Relaxed structures from a DFT study of the etch step (*O)2Si(OH)2 + H2O(g) + NH3(g) → (*O)Si(OH)3 + *OH + NH3(g) (H2O breaking the Si-O back bond, with NH3 as the proton's relay) on α-quartz SiO2(0001) with 9.7 geminal silanols per nm²

They can include metastable forms, forms that only their symmetry keeps from distorting, and reference structures, such as a clean host or a free molecule. Many lattices were held, and may come from another functional. Learned potentials proposed many of the starting structures, and made any amorphous part.

A slab (33 H, 1 N, 85 O and 35 Si atoms), relaxed in r2SCAN+rVV10 with the first 56 atoms held:
154
Lattice="12.8783 0 0 -6.4392 11.153 0 0 0 27.5" pbc="T T F"
O 4.898 0.035 6
H 0.004 0.703 6.009
O 0.299 1.628 6
H 8.283 2.296 6.009
O 8.578 3.221 6
H 3.683 3.89 6.009
O 3.978 4.815 6
H -0.916 5.483 6.009
O -0.621 6.408 6
H 7.363 7.076 6.009
O 7.658 8.001 6
H 2.764 8.669 6.009
O 3.058 9.595 6
H -1.836 10.263 6.009
H 6.634 0.006 6.192
H 2.035 1.599 6.192
H 10.314 3.192 6.192
H 5.714 4.786 6.192
H 1.115 6.379 6.192
H -3.484 7.972 6.192
H 4.794 9.565 6.192
O 7.541 0.274 6.441
O 2.942 1.867 6.441
O -1.658 3.46 6.441
O 6.621 5.053 6.441
O 2.022 6.647 6.441
O -2.578 8.24 6.441
O 5.701 9.833 6.441
Si 4.106 0.968 7.098
Si -0.493 2.562 7.098
Si 7.786 4.155 7.098
Si 3.187 5.748 7.098
Si -1.413 7.341 7.098
Si 6.866 8.935 7.098
Si 2.267 10.528 7.098
O 9.677 0.513 7.697
O 5.077 2.107 7.697
O 0.478 3.7 7.697
O 8.757 5.293 7.697
O 4.157 6.887 7.697
O -0.442 8.48 7.697
O -5.042 10.073 7.697
O -0.869 1.538 8.291
O 7.41 3.131 8.291
O 2.81 4.724 8.291
O -1.789 6.317 8.291
O 6.49 7.911 8.291
O 1.891 9.504 8.291
O -2.709 11.097 8.291
Si 10.744 0.739 8.89
Si 6.144 2.333 8.89
Si 1.545 3.926 8.89
Si -3.054 5.519 8.89
Si 5.225 7.113 8.89
Si 0.625 8.706 8.89
Si -3.974 10.299 8.89
O 6.611 0.912 9.483
O 2.028 2.511 9.491
O 10.329 4.096 9.452
O 5.685 5.691 9.493
O 1.105 7.297 9.508
O -3.507 8.874 9.48
O 4.774 10.471 9.481
O 10.05 1.567 10.086
O 5.464 3.164 10.099
O 0.864 4.763 10.091
O 9.148 6.344 10.1
O 4.544 7.945 10.096
O -0.065 9.551 10.092
O -4.638 11.14 10.102
Si 1.759 1.483 10.709
Si 10.01 3.071 10.657
Si 5.407 4.657 10.706
Si 0.829 6.25 10.712
Si -3.777 7.843 10.694
Si 4.501 9.44 10.694
Si -0.095 11.044 10.707
O 8.539 3.324 11.261
O 4.916 0.13 11.427
O 0.295 1.694 11.367
O 3.951 4.845 11.379
O -0.635 6.453 11.369
O 7.641 8.036 11.356
O 3.052 9.64 11.378
O 7.504 0.13 11.809
O 2.891 1.727 11.842
O -1.762 3.282 11.814
O 6.537 4.9 11.839
O -2.634 8.089 11.813
O 5.649 9.683 11.807
O 1.959 6.464 11.852
Si 7.871 4.216 12.43
Si 4.192 1.067 12.536
Si -0.445 2.626 12.463
Si 3.246 5.752 12.52
Si -1.338 7.397 12.476
Si 6.938 8.981 12.465
Si 2.351 10.593 12.482
O 0.574 3.773 12.949
O 8.937 5.318 12.935
O 9.868 0.526 12.985
O 4.323 6.829 13.047
O -0.256 8.484 12.977
O -4.85 10.064 12.955
O 5.23 2.163 13.099
O 7.516 3.309 13.709
O 3.704 0.21 13.824
O -0.857 1.791 13.787
O 2.775 4.891 13.809
O -1.803 6.583 13.794
O 6.481 8.164 13.778
O 1.888 9.775 13.799
Si 10.776 0.882 14.28
Si 6.25 2.507 14.326
Si 1.447 4.095 14.276
Si -3.065 5.676 14.251
Si 5.263 7.234 14.306
Si 0.65 8.849 14.272
Si -3.981 10.438 14.269
O 6.945 1.202 15.001
O -2.337 4.431 14.986
O 6.051 6.033 15.038
O 1.394 7.625 15.014
O -3.245 9.201 15.019
O 5.083 10.78 14.985
H 6.506 0.339 15.13
H 1.561 1.886 15.051
O 1.93 2.793 15.091
H -3.639 8.306 15.14
H 10.141 3.555 15.163
O 0.57 5.104 15.224
H 5.727 5.111 15.23
H 7.92 6.386 15.238
O 8.879 6.589 15.236
H 0.982 6.742 15.169
H -1.275 9.552 15.155
H 4.676 9.904 15.164
H -5.91 11.054 15.242
O 1.479 0.14 15.265
H 8.899 1.563 15.288
O 9.854 1.767 15.299
H -0.382 4.898 15.274
H 3.386 7.96 15.295
O 4.342 8.157 15.301
O -0.321 9.729 15.267
O 5.554 3.492 15.396
H 4.909 3.086 16.098
H 3.107 2.57 16.491
O 3.92 2.496 17.022
H 4.059 1.521 17.186
H -2.864 10.357 17.245
H -1.249 10.559 17.266
N -2.124 10.968 17.579
H -2.13 10.917 18.592

A slab (33 H, 1 N, 85 O and 35 Si atoms), relaxed in r2SCAN+rVV10 with the first 56 atoms held:
154
Lattice="12.8783 0 0 -6.4392 11.153 0 0 0 27.5" pbc="T T F"
O 4.898 0.035 6
H 0.004 0.703 6.009
O 0.299 1.628 6
H 8.283 2.296 6.009
O 8.578 3.221 6
H 3.683 3.89 6.009
O 3.978 4.815 6
H -0.916 5.483 6.009
O -0.621 6.408 6
H 7.363 7.076 6.009
O 7.658 8.001 6
H 2.764 8.669 6.009
O 3.058 9.595 6
H -1.836 10.263 6.009
H 6.634 0.006 6.192
H 2.035 1.599 6.192
H 10.314 3.192 6.192
H 5.714 4.786 6.192
H 1.115 6.379 6.192
H -3.484 7.972 6.192
H 4.794 9.565 6.192
O 7.541 0.274 6.441
O 2.942 1.867 6.441
O -1.658 3.46 6.441
O 6.621 5.053 6.441
O 2.022 6.647 6.441
O -2.578 8.24 6.441
O 5.701 9.833 6.441
Si 4.106 0.968 7.098
Si -0.493 2.562 7.098
Si 7.786 4.155 7.098
Si 3.187 5.748 7.098
Si -1.413 7.341 7.098
Si 6.866 8.935 7.098
Si 2.267 10.528 7.098
O 9.677 0.513 7.697
O 5.077 2.107 7.697
O 0.478 3.7 7.697
O 8.757 5.293 7.697
O 4.157 6.887 7.697
O -0.442 8.48 7.697
O -5.042 10.073 7.697
O -0.869 1.538 8.291
O 7.41 3.131 8.291
O 2.81 4.724 8.291
O -1.789 6.317 8.291
O 6.49 7.911 8.291
O 1.891 9.504 8.291
O -2.709 11.097 8.291
Si 10.744 0.739 8.89
Si 6.144 2.333 8.89
Si 1.545 3.926 8.89
Si -3.054 5.519 8.89
Si 5.225 7.113 8.89
Si 0.625 8.706 8.89
Si -3.974 10.299 8.89
O 1.098 7.273 9.448
O 6.593 0.906 9.49
O 2.018 2.501 9.48
O 10.291 4.1 9.492
O 5.702 5.694 9.482
O -3.514 8.873 9.471
O 4.802 10.489 9.509
O 10.068 1.582 10.097
O 5.468 3.173 10.091
O 0.881 4.745 10.106
O 9.133 6.351 10.091
O 4.572 7.961 10.103
O -0.067 9.527 10.093
O -4.651 11.132 10.102
Si 1.753 1.476 10.701
Si 10.036 3.074 10.713
Si 5.437 4.665 10.698
Si 0.833 6.252 10.668
Si -3.757 7.848 10.698
Si 4.57 9.45 10.73
Si -0.123 11.02 10.697
O -0.623 6.417 11.333
O 4.875 0.061 11.401
O 0.309 1.7 11.395
O 8.594 3.277 11.421
O 3.983 4.878 11.372
O 7.703 8.063 11.434
O 3.111 9.665 11.402
O 7.469 0.095 11.806
O 2.892 1.709 11.823
O -1.687 3.331 11.821
O 6.581 4.903 11.817
O 1.983 6.534 11.765
O -2.562 8.081 11.752
O 5.719 9.68 11.849
Si 3.281 5.869 12.439
Si -1.293 7.389 12.439
Si 4.195 1.048 12.495
Si -0.401 2.642 12.501
Si 7.871 4.232 12.509
Si 2.349 10.608 12.464
Si 7.011 8.999 12.566
O 5.294 2.183 12.872
O 4.353 6.969 12.92
O -0.146 8.427 12.902
O 9.779 0.624 12.959
O 8.933 5.326 13.029
O 0.674 3.704 13.064
O -4.807 10.038 13.154
O -0.901 1.772 13.78
O 7.388 3.422 13.834
O 2.812 5.104 13.781
O -1.722 6.552 13.753
O 6.499 8.139 13.841
O 1.91 9.798 13.799
O 3.834 0.35 13.901
Si 6.107 2.516 14.227
Si 0.675 8.844 14.23
H 0.63 0.729 14.267
Si 10.687 0.917 14.268
Si 1.599 4.177 14.315
Si -2.978 5.682 14.281
Si 5.213 7.268 14.266
Si -3.866 10.544 14.437
O -2.795 9.169 14.458
O 1.485 0.739 14.712
H 6.48 0.318 14.821
H -1.374 9.485 14.848
H -3.16 8.393 14.916
O 6.769 1.236 14.997
H 1.988 2.045 14.977
O -2.231 4.433 14.993
O 5.886 5.985 14.985
O 1.408 7.658 15.047
O 4.878 10.795 15.002
O 2.362 3.004 15.112
O -0.394 9.702 15.132
H 4.495 9.9 15.111
H 8.839 1.723 15.22
H 4.151 3.199 15.159
H 10.226 3.565 15.174
H -0.306 4.888 15.249
H 5.446 5.134 15.162
H 1.014 6.763 15.185
H 3.304 7.943 15.236
O 9.798 1.878 15.261
O 5.128 3.315 15.267
O 0.645 5.105 15.276
H 8.085 6.538 15.271
O 9.051 6.604 15.326
O 4.258 8.155 15.259
O -3.94 10.348 16.167
H -0.938 10.601 16.548
H -4.667 10.904 16.476
H 5.003 1.026 16.685
H -2.601 10.897 16.758
N 4.832 0.08 17.034
H 4.968 0.053 18.039

A slab (33 H, 1 N, 85 O and 35 Si atoms), relaxed in r2SCAN+rVV10 with the first 56 atoms held:
154
Lattice="12.8783 0 0 -6.4392 11.153 0 0 0 27.5" pbc="T T F"
O 4.898 0.035 6
H 0.004 0.703 6.009
O 0.299 1.628 6
H 8.283 2.296 6.009
O 8.578 3.221 6
H 3.683 3.89 6.009
O 3.978 4.815 6
H -0.916 5.483 6.009
O -0.621 6.408 6
H 7.363 7.076 6.009
O 7.658 8.001 6
H 2.764 8.669 6.009
O 3.058 9.595 6
H -1.836 10.263 6.009
H 6.634 0.006 6.192
H 2.035 1.599 6.192
H 10.314 3.192 6.192
H 5.714 4.786 6.192
H 1.115 6.379 6.192
H -3.484 7.972 6.192
H 4.794 9.565 6.192
O 7.541 0.274 6.441
O 2.942 1.867 6.441
O -1.658 3.46 6.441
O 6.621 5.053 6.441
O 2.022 6.647 6.441
O -2.578 8.24 6.441
O 5.701 9.833 6.441
Si 4.106 0.968 7.098
Si -0.493 2.562 7.098
Si 7.786 4.155 7.098
Si 3.187 5.748 7.098
Si -1.413 7.341 7.098
Si 6.866 8.935 7.098
Si 2.267 10.528 7.098
O 9.677 0.513 7.697
O 5.077 2.107 7.697
O 0.478 3.7 7.697
O 8.757 5.293 7.697
O 4.157 6.887 7.697
O -0.442 8.48 7.697
O -5.042 10.073 7.697
O -0.869 1.538 8.291
O 7.41 3.131 8.291
O 2.81 4.724 8.291
O -1.789 6.317 8.291
O 6.49 7.911 8.291
O 1.891 9.504 8.291
O -2.709 11.097 8.291
Si 10.744 0.739 8.89
Si 6.144 2.333 8.89
Si 1.545 3.926 8.89
Si -3.054 5.519 8.89
Si 5.225 7.113 8.89
Si 0.625 8.706 8.89
Si -3.974 10.299 8.89
O 6.564 0.908 9.523
O 2.026 2.514 9.509
O 10.305 4.103 9.489
O 5.7 5.695 9.485
O 1.113 7.277 9.452
O -3.476 8.88 9.468
O 4.811 10.478 9.46
O 10.055 1.581 10.096
O 5.472 3.176 10.095
O 0.827 4.748 10.075
O 9.15 6.36 10.1
O 4.566 7.96 10.098
O -0.057 9.524 10.101
O -4.659 11.125 10.094
Si 0.774 6.247 10.647
Si 1.745 1.462 10.707
Si 10.032 3.078 10.71
Si 5.415 4.667 10.697
Si -3.767 7.864 10.691
Si 4.547 9.462 10.687
Si -0.145 11.009 10.726
O 3.94 4.866 11.337
O -0.693 6.485 11.267
O 7.656 8.104 11.339
O 3.077 9.703 11.315
O 0.281 1.663 11.362
O 8.596 3.35 11.404
O -1.596 11.135 11.43
O 7.447 0.094 11.844
O 2.874 1.658 11.845
O -1.703 3.293 11.835
O 6.538 4.909 11.839
O 1.872 6.453 11.809
O -2.647 8.103 11.836
O 5.68 9.735 11.809
Si 3.202 5.804 12.428
Si -1.333 7.397 12.439
Si 2.356 10.598 12.443
Si -0.415 2.582 12.493
Si 7.847 4.258 12.518
Si 6.955 9.003 12.49
Si 4.105 0.894 12.559
O 4.203 6.964 12.893
O -0.22 8.454 12.942
O 9.803 0.584 12.977
O 5.23 1.983 13.012
O 0.669 3.662 13.006
O 8.854 5.367 13.117
O -4.844 10.016 13.129
O -1.73 6.514 13.724
O 6.398 8.061 13.676
O 1.978 9.701 13.736
O -0.862 1.739 13.799
O 7.381 3.341 13.771
O 2.813 4.982 13.768
O 3.624 0.146 13.898
Si 5.141 7.204 14.191
Si 0.699 8.838 14.219
Si 10.738 0.871 14.275
Si 6.14 2.444 14.255
Si 1.573 4.077 14.28
Si -2.992 5.693 14.331
Si -4.064 10.208 14.588
O 5.815 5.91 14.857
H 6.64 0.281 15.001
O 2.342 2.875 15.047
O -2.24 4.417 14.993
O 1.374 7.601 15.014
O 4.93 10.727 14.993
O 6.837 1.248 15.125
H 2.002 1.934 15.13
H 4.194 3.213 15.071
H 5.387 5.077 15.113
H 0.968 6.716 15.143
O -2.712 9.312 15.122
H -1.19 9.624 15.107
H 4.487 9.86 15.105
H 10.222 3.552 15.185
H -0.323 4.788 15.234
O 4.269 8.11 15.248
O -0.199 9.825 15.167
H 8.898 1.647 15.292
O 9.856 1.814 15.293
O 5.152 3.278 15.275
O 0.635 4.982 15.27
H 8.381 7.118 15.326
H 3.313 7.915 15.259
H 6.926 9.169 15.361
O 1.816 0.419 15.454
H 4.157 0.611 15.456
O -3.702 6.583 15.485
H -2.976 8.471 15.532
O -5.012 9.147 15.561
H 1.028 0.174 15.953
N 4.398 0.76 16.478
H 5.384 1.039 16.532
H 3.788 1.491 16.837
H -2.213 11.029 16.954

A slab (33 H, 1 N, 85 O and 35 Si atoms), relaxed in r2SCAN+rVV10 with the first 56 atoms held:
154
Lattice="12.8783 0 0 -6.4392 11.153 0 0 0 27.5" pbc="T T F"
O 4.898 0.035 6
H 0.004 0.703 6.009
O 0.299 1.628 6
H 8.283 2.296 6.009
O 8.578 3.221 6
H 3.683 3.89 6.009
O 3.978 4.815 6
H -0.916 5.483 6.009
O -0.621 6.408 6
H 7.363 7.076 6.009
O 7.658 8.001 6
H 2.764 8.669 6.009
O 3.058 9.595 6
H -1.836 10.263 6.009
H 6.634 0.006 6.192
H 2.035 1.599 6.192
H 10.314 3.192 6.192
H 5.714 4.786 6.192
H 1.115 6.379 6.192
H -3.484 7.972 6.192
H 4.794 9.565 6.192
O 7.541 0.274 6.441
O 2.942 1.867 6.441
O -1.658 3.46 6.441
O 6.621 5.053 6.441
O 2.022 6.647 6.441
O -2.578 8.24 6.441
O 5.701 9.833 6.441
Si 4.106 0.968 7.098
Si -0.493 2.562 7.098
Si 7.786 4.155 7.098
Si 3.187 5.748 7.098
Si -1.413 7.341 7.098
Si 6.866 8.935 7.098
Si 2.267 10.528 7.098
O 9.677 0.513 7.697
O 5.077 2.107 7.697
O 0.478 3.7 7.697
O 8.757 5.293 7.697
O 4.157 6.887 7.697
O -0.442 8.48 7.697
O -5.042 10.073 7.697
O -0.869 1.538 8.291
O 7.41 3.131 8.291
O 2.81 4.724 8.291
O -1.789 6.317 8.291
O 6.49 7.911 8.291
O 1.891 9.504 8.291
O -2.709 11.097 8.291
Si 10.744 0.739 8.89
Si 6.144 2.333 8.89
Si 1.545 3.926 8.89
Si -3.054 5.519 8.89
Si 5.225 7.113 8.89
Si 0.625 8.706 8.89
Si -3.974 10.299 8.89
O -3.456 8.879 9.44
O 6.619 0.909 9.48
O 2.023 2.515 9.519
O 10.309 4.114 9.509
O 5.689 5.689 9.48
O 1.085 7.279 9.476
O 4.794 10.485 9.504
O 10.045 1.583 10.082
O 5.467 3.164 10.093
O 0.83 4.748 10.079
O 9.134 6.378 10.088
O 4.557 7.953 10.098
O -0.07 9.533 10.088
O -4.639 11.123 10.11
Si 1.754 1.463 10.724
Si 10.021 3.068 10.709
Si 5.404 4.657 10.69
Si 0.778 6.24 10.673
Si -3.749 7.886 10.677
Si 4.505 9.445 10.709
Si -0.13 11.029 10.684
O 4.852 0.094 11.334
O 3.928 4.835 11.327
O -0.677 6.439 11.343
O 7.706 8.23 11.347
O 3.028 9.655 11.335
O 0.282 1.644 11.371
O 8.567 3.314 11.374
O 7.431 0.091 11.83
O -1.724 3.257 11.849
O 6.538 4.919 11.818
O 1.903 6.459 11.807
O -2.616 8.114 11.805
O 2.866 1.67 11.88
O 5.607 9.675 11.875
Si 3.206 5.766 12.436
Si 4.205 1.011 12.507
Si -0.431 2.548 12.504
Si 7.857 4.266 12.474
Si -1.335 7.407 12.46
Si 6.905 8.971 12.536
Si 2.315 10.579 12.451
O 9.789 0.561 12.938
O 5.288 2.162 12.906
O 4.253 6.867 12.934
O -0.223 8.47 12.939
O 0.64 3.632 13.029
O 8.918 5.372 12.982
O -5.086 10.025 13.39
O 6.471 7.883 13.635
O 3.89 0.155 13.83
O -0.882 1.688 13.802
O 7.422 3.44 13.796
O 2.787 4.955 13.766
O -1.784 6.613 13.796
O 1.925 9.727 13.775
Si 6.186 2.488 14.213
Si 5.187 7.133 14.229
Si 0.664 8.827 14.245
Si 10.673 0.878 14.258
Si 1.571 4.034 14.289
Si -3.018 5.676 14.269
H 4.133 0.453 14.763
O 6.966 1.234 14.897
O -2.251 4.403 14.912
H 6.571 0.347 15.027
O 2.377 2.835 15.017
O 5.848 5.889 15.005
O 1.377 7.582 14.994
H 4.316 9.846 15.018
Si -4.716 9.993 14.985
O 4.758 10.721 15.046
H 2.056 1.901 15.095
H 10.199 3.538 15.099
H -1.237 9.633 15.122
H 8.832 1.678 15.217
O 9.79 1.867 15.222
H 4.261 3.134 15.168
H 5.461 5.006 15.175
H 0.965 6.71 15.166
H 3.338 7.88 15.223
O 4.29 8.098 15.214
O -0.274 9.743 15.23
O 5.222 3.296 15.268
H -0.318 4.735 15.256
O 0.641 4.92 15.306
H 8.015 6.407 15.339
O -3.311 9.233 15.328
O 8.981 6.515 15.362
O 1.695 0.408 15.527
H -3.463 8.28 15.502
H 6.163 9.552 15.847
O 7.075 9.247 15.945
H 1.008 0.492 16.197
N 4.402 0.691 16.447
H 5.32 0.919 16.815
H 3.757 1.396 16.786
H -2.325 10.955 16.847

A slab (33 H, 1 N, 85 O and 35 Si atoms), relaxed in r2SCAN+rVV10 with the first 56 atoms held:
154
Lattice="12.8783 0 0 -6.4392 11.153 0 0 0 27.5" pbc="T T F"
O 4.898 0.035 6
H 0.004 0.703 6.009
O 0.299 1.628 6
H 8.283 2.296 6.009
O 8.578 3.221 6
H 3.683 3.89 6.009
O 3.978 4.815 6
H -0.916 5.483 6.009
O -0.621 6.408 6
H 7.363 7.076 6.009
O 7.658 8.001 6
H 2.764 8.669 6.009
O 3.058 9.595 6
H -1.836 10.263 6.009
H 6.634 0.006 6.192
H 2.035 1.599 6.192
H 10.314 3.192 6.192
H 5.714 4.786 6.192
H 1.115 6.379 6.192
H -3.484 7.972 6.192
H 4.794 9.565 6.192
O 7.541 0.274 6.441
O 2.942 1.867 6.441
O -1.658 3.46 6.441
O 6.621 5.053 6.441
O 2.022 6.647 6.441
O -2.578 8.24 6.441
O 5.701 9.833 6.441
Si 4.106 0.968 7.098
Si -0.493 2.562 7.098
Si 7.786 4.155 7.098
Si 3.187 5.748 7.098
Si -1.413 7.341 7.098
Si 6.866 8.935 7.098
Si 2.267 10.528 7.098
O 9.677 0.513 7.697
O 5.077 2.107 7.697
O 0.478 3.7 7.697
O 8.757 5.293 7.697
O 4.157 6.887 7.697
O -0.442 8.48 7.697
O -5.042 10.073 7.697
O -0.869 1.538 8.291
O 7.41 3.131 8.291
O 2.81 4.724 8.291
O -1.789 6.317 8.291
O 6.49 7.911 8.291
O 1.891 9.504 8.291
O -2.709 11.097 8.291
Si 10.744 0.739 8.89
Si 6.144 2.333 8.89
Si 1.545 3.926 8.89
Si -3.054 5.519 8.89
Si 5.225 7.113 8.89
Si 0.625 8.706 8.89
Si -3.974 10.299 8.89
O 6.61 0.911 9.482
O 2.028 2.511 9.491
O 10.328 4.096 9.452
O 5.684 5.69 9.492
O 1.105 7.297 9.509
O -3.507 8.874 9.479
O 4.775 10.47 9.481
O 10.05 1.567 10.086
O 5.466 3.163 10.1
O 0.864 4.763 10.091
O 9.15 6.344 10.101
O 4.544 7.945 10.096
O -0.065 9.55 10.092
O -4.637 11.14 10.103
Si 1.76 1.482 10.709
Si 10.012 3.072 10.659
Si 5.408 4.656 10.706
Si 0.831 6.25 10.713
Si -3.775 7.843 10.694
Si 4.503 9.44 10.694
Si -0.095 11.043 10.706
O 8.542 3.324 11.267
O 4.917 0.128 11.428
O 0.296 1.692 11.368
O 3.951 4.841 11.38
O -0.632 6.454 11.372
O 7.643 8.035 11.357
O 3.053 9.64 11.379
O 7.505 0.132 11.807
O 2.892 1.726 11.842
O -1.759 3.284 11.813
O 6.539 4.9 11.838
O -2.631 8.092 11.811
O 5.651 9.682 11.806
O 1.961 6.463 11.852
Si 7.872 4.219 12.432
Si 4.193 1.067 12.537
Si -0.442 2.627 12.462
Si 3.248 5.75 12.521
Si -1.336 7.401 12.477
Si 6.94 8.98 12.465
Si 2.352 10.596 12.48
O 0.58 3.771 12.949
O 8.935 5.323 12.938
O 9.869 0.531 12.98
O 4.326 6.826 13.046
O -0.254 8.489 12.978
O -4.847 10.061 12.956
O 5.23 2.163 13.098
O 7.513 3.314 13.712
O 3.704 0.212 13.826
O -0.858 1.795 13.787
O 2.777 4.891 13.81
O -1.804 6.59 13.795
O 6.481 8.165 13.779
O 1.89 9.78 13.799
Si 10.774 0.887 14.277
Si 6.248 2.509 14.327
Si 1.446 4.099 14.279
Si -3.066 5.683 14.253
Si 5.261 7.235 14.306
Si 0.653 8.854 14.272
Si -3.984 10.442 14.271
O 6.945 1.204 15.001
O -2.341 4.439 14.991
O 6.048 6.037 15.043
O 1.398 7.629 15.013
O -3.251 9.209 15.032
O 5.078 10.783 14.983
H 6.508 0.339 15.126
H 1.561 1.891 15.054
O 1.921 2.801 15.106
H -3.642 8.312 15.147
H 10.138 3.561 15.163
O 0.567 5.114 15.217
H 5.723 5.115 15.233
H 7.919 6.394 15.241
O 8.878 6.599 15.236
H 0.984 6.746 15.165
H -1.269 9.556 15.165
H 4.671 9.906 15.159
H -5.916 11.062 15.236
O 1.472 0.15 15.258
H 8.898 1.567 15.285
O 9.852 1.774 15.295
H -0.384 4.906 15.272
H 3.382 7.963 15.289
O 4.337 8.161 15.295
O -0.315 9.735 15.268
O 5.548 3.49 15.396
H 4.905 3.083 16.099
H 3.104 2.565 16.507
O 3.921 2.492 17.03
H 4.063 1.518 17.198
H -2.769 10.323 17.173
H -1.175 10.609 17.328
N -2.093 10.961 17.584
H -2.176 10.872 18.591

A slab (33 H, 1 N, 85 O and 35 Si atoms), relaxed in r2SCAN+rVV10 with the first 56 atoms held:
154
Lattice="12.8783 0 0 -6.4392 11.153 0 0 0 27.5" pbc="T T F"
O 4.898 0.035 6
H 0.004 0.703 6.009
O 0.299 1.628 6
H 8.283 2.296 6.009
O 8.578 3.221 6
H 3.683 3.89 6.009
O 3.978 4.815 6
H -0.916 5.483 6.009
O -0.621 6.408 6
H 7.363 7.076 6.009
O 7.658 8.001 6
H 2.764 8.669 6.009
O 3.058 9.595 6
H -1.836 10.263 6.009
H 6.634 0.006 6.192
H 2.035 1.599 6.192
H 10.314 3.192 6.192
H 5.714 4.786 6.192
H 1.115 6.379 6.192
H -3.484 7.972 6.192
H 4.794 9.565 6.192
O 7.541 0.274 6.441
O 2.942 1.867 6.441
O -1.658 3.46 6.441
O 6.621 5.053 6.441
O 2.022 6.647 6.441
O -2.578 8.24 6.441
O 5.701 9.833 6.441
Si 4.106 0.968 7.098
Si -0.493 2.562 7.098
Si 7.786 4.155 7.098
Si 3.187 5.748 7.098
Si -1.413 7.341 7.098
Si 6.866 8.935 7.098
Si 2.267 10.528 7.098
O 9.677 0.513 7.697
O 5.077 2.107 7.697
O 0.478 3.7 7.697
O 8.757 5.293 7.697
O 4.157 6.887 7.697
O -0.442 8.48 7.697
O -5.042 10.073 7.697
O -0.869 1.538 8.291
O 7.41 3.131 8.291
O 2.81 4.724 8.291
O -1.789 6.317 8.291
O 6.49 7.911 8.291
O 1.891 9.504 8.291
O -2.709 11.097 8.291
Si 10.744 0.739 8.89
Si 6.144 2.333 8.89
Si 1.545 3.926 8.89
Si -3.054 5.519 8.89
Si 5.225 7.113 8.89
Si 0.625 8.706 8.89
Si -3.974 10.299 8.89
O 6.606 0.912 9.497
O 2.027 2.519 9.51
O 10.287 4.094 9.481
O 5.693 5.689 9.476
O 1.094 7.285 9.484
O -3.494 8.885 9.494
O 4.813 10.469 9.45
O 10.065 1.563 10.099
O 5.462 3.165 10.095
O 0.852 4.771 10.09
O 9.16 6.361 10.101
O 4.532 7.939 10.087
O -0.053 9.537 10.1
O -4.657 11.139 10.089
Si 1.747 1.472 10.712
Si 10.016 3.061 10.695
Si 5.42 4.661 10.691
Si 0.822 6.264 10.706
Si -3.761 7.855 10.711
Si 4.492 9.445 10.655
Si -0.109 11.029 10.708
O 3.02 9.698 11.254
O 4.871 0.059 11.379
O 0.286 1.682 11.372
O 8.554 3.253 11.357
O 3.971 4.86 11.377
O -0.607 6.507 11.421
O 7.652 8.062 11.368
O 7.458 0.116 11.845
O -1.722 3.306 11.815
O 6.568 4.909 11.801
O 1.978 6.497 11.813
O -2.63 8.101 11.844
O 5.597 9.655 11.813
O 2.877 1.679 11.855
Si 2.354 10.581 12.431
Si 4.164 0.964 12.518
Si -0.424 2.622 12.48
Si 7.857 4.209 12.461
Si 3.267 5.809 12.482
Si -1.329 7.437 12.539
Si 6.911 8.993 12.463
O 9.859 0.528 12.942
O 8.95 5.286 12.95
O 5.243 2.043 13.044
O 0.65 3.717 12.981
O 4.34 6.899 12.986
O -4.945 10.138 12.951
O -0.295 8.533 13.105
O 2.001 9.662 13.701
O 3.697 0.105 13.811
O -0.879 1.798 13.793
O 7.386 3.4 13.777
O 2.813 4.982 13.798
O -1.814 6.579 13.823
O 6.494 8.161 13.787
Si 10.739 0.889 14.256
Si 6.181 2.454 14.299
Si 1.553 4.084 14.276
Si -3.056 5.649 14.269
Si 5.246 7.257 14.281
Si 0.725 8.882 14.331
Si -4.063 10.445 14.273
O 2.284 2.834 15.005
O -2.316 4.406 14.996
O 5.99 5.999 14.985
O 1.416 7.59 15.027
O 5.039 10.798 14.984
O 6.97 1.275 15.06
H 1.866 1.946 15.099
H -3.915 8.227 15.069
O -3.567 9.147 15.083
O 1.503 0.297 15.237
H 6.685 0.321 15.186
H 8.841 1.595 15.24
O 9.802 1.788 15.247
H 4.268 3.205 15.188
H 10.157 3.528 15.161
H 5.576 5.133 15.175
H 7.891 6.275 15.233
O 8.838 6.516 15.25
H 0.985 6.727 15.189
H 4.633 9.927 15.17
H 0.549 0.093 15.278
O 5.227 3.341 15.307
H -0.332 4.788 15.268
O 0.625 4.98 15.281
H 3.371 7.943 15.295
O 4.327 8.142 15.303
O 0.047 9.916 15.36
H -0.673 9.729 16.089
H -2.478 9.361 16.562
H 3.213 1.4 17.11
O -1.723 9.663 17.099
H 4.785 1.823 17.154
H -1.936 10.618 17.305
N 4.106 1.17 17.536
H 4.019 1.381 18.525
